Relaxed structures: amorphous Hf70Al15Mg15 oxide

A learned potential made each cell by melting and quenching, and DFT then relaxed it at 0 K.

A cell of the glass, with its volume free (Al6Hf25Mg5O64), relaxed in r2SCAN+rVV10:
100
Lattice="10.4826 0 0 0 10.4826 0 0 0 10.4826" pbc="T T T"
O 3.454 1.104 0.068
Hf 4.079 5.751 0.089
O 4.451 8.222 0.099
O 0.466 5.436 0.249
Hf 6.628 7.442 0.232
Mg 9.032 5.004 0.265
Hf 5.139 10.383 0.348
Mg 7.505 2.307 0.501
O 5.752 4.299 0.496
Hf 0.634 7.583 0.859
Hf 4.114 2.825 1.009
O 5.754 1.652 1.104
O 1.916 2.992 1.202
O 2.506 6.539 1.175
O 6.904 9.276 1.248
O 8.08 3.95 1.7
O 7.834 6.474 1.698
O 5.314 6.588 1.678
O 1.08 0.766 1.918
Al 6.633 5.047 1.896
O 8.581 1.366 2.011
O 3.684 4.59 2.072
Hf 1.507 4.83 2.122
O 4.173 9.871 2.053
O 1.739 8.624 2.222
Hf 3.703 7.929 2.39
O 9.606 8.909 2.374
O 0.179 6.343 2.568
Al 8.917 2.918 2.827
Hf 7.816 10.195 2.827
O 3.578 1.88 2.861
Al 1.722 2.188 2.949
O 0.12 3.356 2.895
Hf 8.981 7.08 3.346
Hf 0.702 9.967 3.381
O 6.098 4.701 3.477
O 6.336 0.575 3.742
Hf 4.446 0.341 3.872
O 2.274 3.82 3.949
O 3.146 6.586 3.909
Hf 4.145 4.828 4.116
O 4.805 8.67 4.114
O 7.646 8.453 4.181
O 8.129 2.865 4.44
O 9.166 0.201 4.481
O 1.366 1.244 4.457
O 2.248 9.435 4.598
O 8.443 5.668 4.669
O 10.149 7.94 4.951
O 5.2 3.164 5.093
Mg 1.804 7.54 5.239
Hf 6.94 4.335 5.399
O 0.878 5.723 5.386
Al 8.967 1.697 5.462
O 5.549 6.026 5.478
Hf 6.024 8.048 5.514
Hf 1.421 3.812 5.825
O 4.097 0.714 5.871
O 10.274 2.671 6.05
Hf 8.901 9.191 5.995
Hf 2.079 0.289 6.265
O 3.336 4.654 6.292
O 6.858 9.754 6.263
Hf 9.665 5.989 6.405
O 0.131 10.223 6.551
O 7.907 7.38 6.736
Hf 4.392 2.639 6.817
O 2.379 2.322 6.884
O 8.334 4.492 6.999
O 8.254 1.539 7.079
O 4.723 7.904 7.107
O 2.115 8.623 7.057
O 5.768 4.295 7.331
Hf 4.535 5.916 7.416
O 0.361 4.62 7.596
O 10.153 7.394 7.772
Hf 6.701 0.259 8.016
Hf 9.502 3.013 8.016
O 5.636 1.884 8.092
O 8.838 9.54 8.075
Hf 0.456 9.238 8.423
O 2.06 0.124 8.499
Al 8.452 7.64 8.522
Hf 3.428 8.632 8.658
O 3.076 6.431 8.758
O 4.893 10.034 8.812
Mg 6.875 4.64 8.922
Mg 1.513 4.56 9.229
O 5.571 6.204 9.221
O 7.077 8.672 9.226
O 0.598 2.717 9.279
O 8.02 6.209 9.53
O 8.322 3.463 9.564
O 3.388 4.022 9.813
O 10.256 0.153 9.919
O 7.44 0.64 9.874
O 1.706 8.432 9.856
Al 8.633 9.831 9.962
O 9.499 8.243 10.157
Hf 1.421 1.263 10.348

A cell of the glass, with its volume free (Al4Hf25Mg6O62), relaxed in r2SCAN+rVV10:
97
Lattice="10.5358 0 0 0 10.5358 0 0 0 10.5358" pbc="T T T"
Al 6.668 4.178 0.006
Hf 10.344 9.773 0.025
O 1.243 0.793 0.173
Mg 7.291 10.391 0.536
Hf 0.915 4.545 0.562
O 6.415 8.196 0.73
Hf 2.404 7.752 0.933
O 8.647 9.085 0.922
Hf 2.809 1.774 1.012
Hf 8.981 2.294 1
O 4.59 0.623 1.136
O 4.064 6.361 1.175
O 7.328 3.876 1.607
O 0.663 8.572 1.59
O 7.243 1.423 1.706
O 8.893 6.712 1.773
O 9.963 3.949 1.896
O 2.164 3.58 2.001
O 10.046 1.036 2.153
O 1.513 6.087 2.201
Mg 7.446 8.143 2.468
O 2.427 0.705 2.621
O 4.876 3.786 2.708
Hf 3.505 5.163 2.735
O 3.273 8.648 2.689
Hf 8.186 5.185 2.99
Hf 4.555 10.268 2.998
Hf 6.381 2.471 3.202
Hf 10.48 7.466 3.252
O 6.382 9.524 3.335
Mg 0.562 4.225 3.533
O 6.869 6.522 3.509
Hf 0.697 0.726 3.708
O 8.927 8.645 3.702
O 9.794 5.675 4.038
O 4.855 1.393 4.168
O 3.903 6.507 4.166
O 7.704 3.605 4.273
O 0.971 9.28 4.314
O 7.53 1.161 4.412
O 10.427 2.611 4.493
Hf 2.805 8.272 4.662
O 1.276 6.934 4.812
Mg 5.665 7.136 4.83
O 2.005 4.327 4.904
Hf 7.874 9.791 4.937
O 4.256 9.625 4.964
O 2.13 1.239 5.1
O 9.785 0.33 5.39
Hf 8.733 2.231 5.6
Mg 1.282 2.775 5.929
O 6.574 8.629 5.975
Hf 3.756 0.727 6.087
Hf 2 5.729 6.276
O 9.136 8.504 6.339
O 6.178 6.046 6.474
O 3.582 7.238 6.527
Hf 0.314 9.496 6.51
O 2.397 9.63 6.582
O 7.55 0.65 6.984
Hf 7.759 7.193 7.015
O 7.885 3.353 7.125
O 5.039 2.033 7.262
O 10.298 2.513 7.3
O 3.637 4.745 7.324
O 1.212 7.606 7.288
O 2.411 2.091 7.403
Al 4.722 6.106 7.368
O 0.828 4.95 7.703
O 9.075 5.956 7.753
Mg 6.435 9.67 7.789
O 4.457 9.93 7.964
Hf 3.1 8.478 8.237
Hf 6.807 2.012 8.278
O 0.33 10.443 8.275
Hf 9.411 4.062 8.377
Hf 3.766 3.124 8.541
O 7.144 8.033 8.643
Hf 1.022 1.677 8.86
Hf 0.379 6.763 8.891
O 4.465 6.935 8.867
O 9.64 8.207 9.366
O 6.275 0.353 9.467
O 3.41 1.238 9.559
O 5.441 3.331 9.608
O 7.931 3.244 9.677
O 1.591 8.55 9.686
O 10.439 3.056 9.947
Al 4.576 10.493 9.895
O 2.337 3.366 9.998
O 9.757 5.497 10.071
O 9.026 0.773 10.172
O 1.8 6.138 10.179
O 6.577 5.883 10.284
O 3.975 8.815 10.342
Al 5.2 7.144 10.516
Hf 8.165 7.322 10.453

A cell of the glass, with its volume free (Al6Hf25Mg5O64), relaxed in r2SCAN+rVV10:
100
Lattice="10.6174 0 0 0 10.6174 0 0 0 10.6174" pbc="T T T"
O 2.138 6.076 0.007
O 8.933 2.861 0.274
Hf 7.173 1.916 0.355
O 0.074 8.243 0.537
Al 5.609 6.844 0.679
O 6.106 8.749 0.777
O 5.497 0.645 0.937
O 3.088 10.327 0.913
Mg 9.574 4.486 1.053
O 0.826 1.55 1.219
O 0.979 4.275 1.195
Hf 8.523 7.67 1.203
Hf 1.067 10.018 1.36
O 3.733 2.629 1.514
O 6.354 3.38 1.475
O 4.685 5.687 1.725
Hf 1.137 6.628 1.706
O 9.763 6.285 1.793
Al 3.98 0.875 2.021
Al 4.778 3.952 2.145
O 6.9 6.831 2.106
O 7.716 1.223 2.304
O 1.896 8.365 2.344
O 8.532 9.217 2.292
Hf 6.67 10.086 2.313
Hf 1.868 2.967 2.434
O 9.116 3.985 2.888
O 0.244 10.458 3.121
O 2.627 1.114 3.234
O 4.781 10.195 3.24
Hf 7.476 2.966 3.311
O 1.226 5.59 3.485
O 3.48 4.074 3.557
Hf 5.546 6.311 3.591
O 6.006 4.358 3.713
Mg 3.166 9.033 3.701
O 3.768 7.213 4.029
Mg 9.215 9.987 4.041
O 5.679 1.97 4.121
O 0.773 2.866 4.137
O 7.25 10.085 4.319
Hf 1.092 0.884 4.655
Hf 10.044 4.511 4.659
O 6.372 7.62 4.87
Hf 2.599 5.71 5.046
O 8.329 3.044 5.119
O 8.596 5.821 5.061
Hf 5.726 0.274 5.232
Hf 4.716 3.443 5.248
O 9.736 8.479 5.154
O 2.074 9.72 5.209
O 9.878 0.618 5.457
O 4.78 5.558 5.486
O 0.706 5.979 5.87
Hf 8.215 7.528 5.868
Mg 0.851 8.105 6.035
O 2.865 3.92 6.096
O 4.582 9.498 6.244
O 4.222 1.576 6.27
Hf 4.971 7.433 6.425
O 2.855 7.241 6.554
O 6.877 1.056 6.729
O 1.589 1.331 6.732
O 10.067 3.875 6.683
O 6.028 3.473 6.821
Al 10.024 0.268 7.138
Hf 8.195 2.953 7.091
Hf 2.764 10.212 7.139
O 6.717 7.692 7.41
O 0.725 9.63 7.454
O 9.313 7.125 7.619
Hf 2.484 2.858 7.817
Hf 10.515 5.51 7.774
O 8.882 9.75 7.906
Hf 5.354 1.556 8.038
O 7.845 4.802 7.979
O 9.537 1.693 8.112
O 4.657 6.08 8.07
O 1.907 4.89 8.359
O 0.986 7.266 8.474
O 3.515 0.835 8.626
Hf 5.888 4.58 8.634
O 4.267 3.296 8.709
Mg 7.751 6.7 8.745
O 3.228 8.911 8.659
Hf 2.942 6.854 8.878
O 5.979 10.345 8.986
O 6.747 2.621 9.118
Hf 10.345 8.653 9.071
Al 7.669 9.839 9.164
O 1.224 2.813 9.437
O 10.19 5.115 9.734
O 8.335 8.249 9.854
O 0.414 10.384 9.975
Hf 10.303 1.646 10.102
Al 1.259 4.558 10.067
O 6.546 5.906 10.094
Hf 4.474 9.598 10.214
O 8.325 0.357 10.338
O 4.252 7.578 10.375

A cell of the glass, with its volume free (Al6Hf25Mg5O64), relaxed in r2SCAN+rVV10:
100
Lattice="10.5943 0 0 0 10.5943 0 0 0 10.5943" pbc="T T T"
Mg 1.843 4.358 0.086
O 0.442 0.654 0.537
Hf 8.487 4.378 0.483
Hf 10.524 6.813 0.487
O 9.693 8.785 0.644
O 9.049 2.39 0.757
O 7.914 0.185 0.932
O 2.655 2.894 1.147
O 10.56 4.762 1.144
O 3.262 0.139 1.207
O 5.85 1.743 1.274
O 5.116 5.048 1.306
Al 5.087 0.16 1.371
Mg 7.579 7.921 1.522
O 8.024 6.011 1.62
O 2.47 5.517 1.658
Al 7.597 1.893 1.767
Hf 4.026 6.997 2.007
Hf 9.651 10.464 2.046
O 7.512 3.657 2.144
Hf 3.834 3.901 2.382
O 5.904 7.336 2.406
O 0.22 7.013 2.478
Al 2.719 10.15 2.768
O 8.512 9.065 2.914
O 0.867 9.958 2.907
O 4.958 10.055 2.945
Hf 0.796 5.118 3.046
Hf 6.597 5.29 2.988
O 2.858 8.371 3
O 8.634 1.358 3.205
O 5.287 3.241 3.544
O 4.235 5.63 3.576
O 2.214 3.769 3.791
Hf 0.981 8.173 3.991
O 3.02 0.664 4.13
O 9.879 4.476 4.188
O 7.597 6.511 4.256
O 1.723 6.333 4.498
Hf 7.885 8.468 4.674
Al 4.763 10.211 4.671
Hf 9.109 2.625 4.799
O 7.386 4.103 4.845
O 9.854 7.511 4.919
O 0.289 1.833 5.03
Hf 2.186 2.164 5.14
O 6.108 9.072 5.306
Hf 5.816 2.874 5.432
O 5.465 0.95 5.545
Hf 3.316 5.501 5.462
Hf 8.686 5.603 5.734
O 3.858 3.509 5.777
O 5.16 6.207 5.798
O 3.772 9.233 5.818
O 1.054 9.291 5.75
O 8.763 9.795 5.974
O 7.691 1.986 6.186
Mg 7.011 0.108 6.636
O 9.452 3.714 6.633
O 7.996 7.443 6.594
Hf 5.078 7.89 6.779
Hf 10.056 8.378 6.779
O 2.727 1.343 6.913
O 1.818 4.05 6.927
O 10.227 6.231 7.118
O 3.066 6.755 7.061
Hf 2.456 9.875 7.196
O 5.586 3.276 7.512
O 7.648 5.204 7.543
Hf 3.547 3.216 7.884
Hf 7.694 3.221 7.941
Hf 0.193 4.517 7.997
O 6.458 9.216 8.035
O 1.12 8.463 8.085
O 3.835 8.769 8.413
O 5.676 6.843 8.579
Hf 7.748 7.034 8.574
O 7.084 1.3 8.744
O 9.168 8.67 8.667
O 1.869 0.052 9.023
Hf 2.663 7.011 9.043
O 9.542 0.503 9.132
O 9.353 3.461 9.165
O 3.476 4.845 9.19
O 3.954 1.989 9.401
O 1.114 2.81 9.517
O 1.046 5.749 9.478
Al 5.311 8.506 9.59
Hf 7.682 10.142 9.601
Hf 0.278 9.558 9.69
Mg 5.794 2.145 9.948
O 6.809 3.94 9.856
Mg 5.269 5.335 9.933
O 9.016 6.094 9.856
Al 10.103 1.967 9.999
O 7.061 8.138 10.252
O 5.533 10.084 10.416
Hf 2.379 1.357 10.476
O 4.153 7.344 10.548
O 1.464 8.015 10.522

A cell of the glass, with its volume free (Al4Hf25Mg6O62), relaxed in r2SCAN+rVV10:
97
Lattice="10.6073 0 0 0 10.6073 0 0 0 10.6073" pbc="T T T"
Hf 6.846 10.586 0.139
O 8.304 4.965 0.237
O 2.704 5.959 0.239
O 9.666 1.473 0.387
Hf 9.775 6.472 0.612
Al 2.296 7.595 0.786
O 4.946 1.023 0.947
O 1.935 2.658 1.025
Hf 4.515 5.762 1.137
O 7.105 8.91 1.136
Hf 8.23 2.765 1.201
O 4.398 3.726 1.212
O 0.553 5.214 1.37
Hf 0.675 1.072 1.546
O 4.119 7.78 1.679
O 7.64 0.791 1.881
O 2.531 10.43 1.852
O 9.256 7.367 2.302
O 6.01 6.075 2.436
Mg 8.496 9.475 2.419
O 9.849 2.832 2.494
O 6.923 3.32 2.539
O 1.755 7.753 2.496
Mg 6.069 8.07 2.548
O 10.29 10.291 2.583
Hf 2.926 3.116 2.738
Mg 5.916 1.188 2.787
O 3.282 5.21 2.887
Hf 3.352 9.032 3.177
O 5.161 9.916 3.312
Al 6.609 4.768 3.405
Hf 1.35 5.983 3.395
O 1.346 1.638 3.467
O 4.325 2.101 3.577
O 7.417 8.583 4.032
O 10.215 5.451 4.225
O 1.76 3.956 4.291
Hf 10.362 3.168 4.371
Hf 8.957 7.225 4.439
Hf 0.488 10.385 4.4
O 7.605 5.684 4.537
O 4.44 7.852 4.593
O 6.64 1.081 4.682
Mg 4.135 5.805 4.699
O 5.56 4.302 4.777
O 10.273 8.686 4.759
O 2.323 9.59 4.873
O 2.235 6.632 5.031
O 9.94 1.185 5.23
O 8.547 3.281 5.227
Hf 5.91 9.578 5.282
Hf 4.968 2.26 5.473
Hf 8.072 1.447 6.116
Al 2.165 3.773 6.072
O 4.775 0.408 6.187
O 3.025 2.266 6.233
Hf 7.286 4.593 6.207
Hf 2.903 8.085 6.303
O 3.569 4.767 6.405
O 0.472 3.792 6.508
O 8.808 7.298 6.535
O 7.594 10.051 6.554
O 6.51 2.754 6.757
O 4.995 8.586 6.848
Mg 3.33 0.778 7.421
O 6.154 5.785 7.352
O 1.095 7.54 7.362
Mg 10.182 6.323 7.643
O 2.671 9.627 7.744
O 9.139 2.077 7.785
O 8.64 4.767 7.79
Hf 8.451 8.791 7.91
Al 10.15 3.631 8.036
O 3.48 6.95 8.018
O 10.318 9.785 8.034
Hf 4.362 5.191 8.195
O 6.868 7.91 8.732
Hf 4.893 8.222 8.816
Hf 1.237 8.771 8.882
O 0.3 5.094 9.007
Hf 10.076 0.9 9.153
O 3.717 1.437 9.215
O 0.585 2.658 9.154
Hf 7.328 5.843 9.176
O 3.29 3.937 9.298
O 5.926 4.194 9.256
O 9.093 7.104 9.289
O 8.296 10.339 9.377
O 5.198 9.958 9.702
O 5.298 6.451 9.943
O 3.028 8.65 10.118
O 1.214 0.12 10.165
Hf 4.989 2.695 10.19
O 6.965 2.1 10.321
Hf 1.549 4.239 10.28
Hf 3.41 0.022 10.593
O 0.679 7.761 10.598

A cell of the glass, with its volume free (Al6Hf25Mg5O64), relaxed in r2SCAN+rVV10:
100
Lattice="10.5905 0 0 0 10.5905 0 0 0 10.5905" pbc="T T T"
Hf 2.106 4.291 0.037
O 5.262 0.237 0.209
Hf 0.747 10.439 0.436
O 6.446 2.71 0.499
Hf 6.721 6.796 0.494
O 2.566 0.595 0.78
O 1.838 6.215 0.815
O 3.508 3.202 0.883
Hf 10.539 6.812 0.87
O 8.57 7.73 0.928
Hf 9.743 3.306 0.987
O 8.1 10.193 0.958
O 5.159 5.434 1.124
Mg 3.664 6.875 1.065
O 3.323 8.793 1.248
O 0.245 1.548 1.432
Hf 6.757 1.065 1.48
O 1.08 3.775 1.813
O 6.206 8.565 1.919
O 8.495 2.102 2.075
Hf 2.364 2.023 2.293
O 0.075 9.64 2.293
O 9.112 4.539 2.431
Al 7.898 8.988 2.372
O 7.113 6.136 2.505
Hf 4.524 9.358 2.748
O 5.574 0.516 2.93
O 0.094 6.674 2.874
O 4.134 6.889 3.098
Hf 9.827 0.873 3.214
Hf 5.503 5.213 3.169
O 5.913 3.171 3.295
O 3.243 0.506 3.442
Mg 0.974 4.912 3.376
O 8.06 10.456 3.424
Mg 7.858 3.27 3.544
O 8.633 7.996 3.652
Hf 8.777 5.994 3.831
O 1.034 1.598 3.885
O 3.245 3.202 3.856
Hf 0.105 8.472 4.058
O 2.099 8.673 4.351
Hf 4.853 1.701 4.494
O 4.805 8.881 4.643
O 8.908 2.125 4.735
O 7.263 4.895 4.695
O 2.159 5.629 4.741
O 10.184 4.743 4.827
O 10.268 10.229 4.913
Hf 3.514 7.285 5.087
Hf 1.926 0.227 5.248
O 4.709 5.508 5.201
Al 3.38 4.208 5.344
Mg 8.166 0.171 5.475
O 6.307 0.82 5.62
O 10.044 7.218 5.609
O 3.804 0.47 5.891
O 4.815 3.178 5.94
Al 9.239 2.752 6.33
Hf 0.695 5.538 6.343
O 7.347 9.088 6.345
Hf 5.351 9.772 6.423
Hf 6.292 4.443 6.507
O 1.329 1.505 6.742
O 2.277 4.135 6.744
O 1.471 9.441 6.749
O 4.668 7.796 6.807
O 2.276 6.838 7.026
O 7.911 5.846 7.141
Hf 8.538 7.74 7.12
O 9.255 1.205 7.193
O 7.827 3.362 7.289
O 10.367 3.822 7.288
Al 1.391 2.954 7.655
Mg 0.305 0.189 7.767
O 9.778 9.07 8.01
O 5.472 5.191 8.118
O 10.375 6.402 8.092
Hf 1.162 8.184 8.216
Hf 4.157 6.727 8.427
O 4.783 10.165 8.367
Hf 8.859 4.84 8.69
Al 8.703 1.488 8.835
O 5.2 2.461 8.775
O 7.681 7.784 9.039
O 7.398 0.367 9.079
Al 5.71 0.867 9.181
O 1.743 10.13 9.224
O 1.317 3 9.379
O 2.799 7.925 9.352
O 3.507 5.115 9.539
O 9.928 0.456 9.672
O 8.956 2.985 9.691
Hf 8.686 9.254 9.869
Hf 5.329 3.957 10.038
O 7.276 5.161 9.993
O 5.112 7.5 10.066
Hf 3.594 9.745 10.079
O 0.117 8.47 10.323
O 10.102 5.127 10.468
